Relaxed structures from a DFT study of these cases:
- a single Ir adatom on Ir(111)
- a 2-atom Ir cluster on Ir(111)
- a 3-atom Ir cluster on Ir(111)
- a 4-atom Ir cluster on Ir(111)
- a 5-atom Ir cluster on Ir(111)
- a 6-atom Ir cluster on Ir(111)

They can include metastable forms and reference structures, such as a clean host or a free molecule. Learned potentials proposed many of the starting structures, and made any amorphous part.

A slab (Ir70, net moment 0.9 μB), relaxed in PBEsol with the first 32 atoms held:
70
Lattice="10.834 0 0 5.417 9.3825 0 0 0 25.0764" pbc="T T F"
Ir 1.355 0.782 1.998
Ir 4.063 0.782 1.998
Ir 6.772 0.782 1.998
Ir 9.48 0.782 1.998
Ir 2.708 3.127 1.998
Ir 5.417 3.127 1.998
Ir 8.125 3.127 1.998
Ir 10.834 3.127 1.998
Ir 4.063 5.473 1.998
Ir 6.772 5.473 1.998
Ir 9.48 5.473 1.998
Ir 12.188 5.473 1.998
Ir 5.417 7.819 1.998
Ir 8.125 7.819 1.998
Ir 10.834 7.819 1.998
Ir 13.542 7.819 1.998
Ir 2.708 1.564 4.21
Ir 5.417 1.564 4.21
Ir 8.125 1.564 4.21
Ir 10.834 1.564 4.21
Ir 4.063 3.909 4.21
Ir 6.772 3.909 4.21
Ir 9.48 3.909 4.21
Ir 12.189 3.909 4.21
Ir 5.417 6.255 4.21
Ir 8.125 6.255 4.21
Ir 10.834 6.255 4.21
Ir 13.542 6.255 4.21
Ir 6.772 8.601 4.21
Ir 9.48 8.601 4.21
Ir 12.188 8.601 4.21
Ir 14.897 8.601 4.21
Ir 0.002 0.002 6.407
Ir 8.129 0.001 6.388
Ir 1.354 2.343 6.407
Ir 6.776 2.339 6.382
Ir 9.483 2.344 6.405
Ir 4.069 2.351 6.42
Ir 2.72 4.686 6.386
Ir 5.437 4.68 6.388
Ir 8.134 4.69 6.382
Ir 10.835 4.688 6.388
Ir 4.073 7.03 6.386
Ir 6.77 7.029 6.42
Ir 9.485 7.037 6.405
Ir 12.188 7.037 6.383
Ir 8.128 9.381 6.401
Ir 10.837 9.378 6.405
Ir 12.149 5.439 8.486
Ir 4.081 5.463 8.508
Ir 13.552 7.87 8.486
Ir 1.361 0.778 8.575
Ir 4.071 0.751 8.575
Ir 6.764 0.822 8.57
Ir 2.685 3.077 8.642
Ir 8.114 3.134 8.56
Ir 9.442 5.459 8.57
Ir 8.157 7.827 8.576
Ir 5.449 7.865 8.642
Ir 9.482 0.784 8.667
Ir 5.429 3.084 8.676
Ir 10.833 3.124 8.667
Ir 6.815 5.485 8.676
Ir 10.806 7.835 8.658
Ir 12.463 6.878 10.532
Ir 4.022 4.029 10.608
Ir 5.294 6.231 10.608
Ir 12.363 4.334 10.718
Ir 14.616 8.237 10.718
Ir 14.119 5.923 12.089
